Relaxed crystal structures

NaMn(SO4)2 (C2/m), relaxed in r2SCAN+U:
{"group": "C2/m", "cell": {"a": 7.803, "b": 5.271, "c": 7.116, "beta": 93.99}, "sites": [["Na", "2a", 0, 0, 0], ["Mn", "2c", 0, 0, 0.5], ["S", "4i", 0.3638, 0, 0.7258], ["O", "4i", 0.239, 0, 0.5542], ["O", "4i", 0.282, 0, 0.9007], ["O", "8j", 0.0274, 0.2702, 0.2897]]}
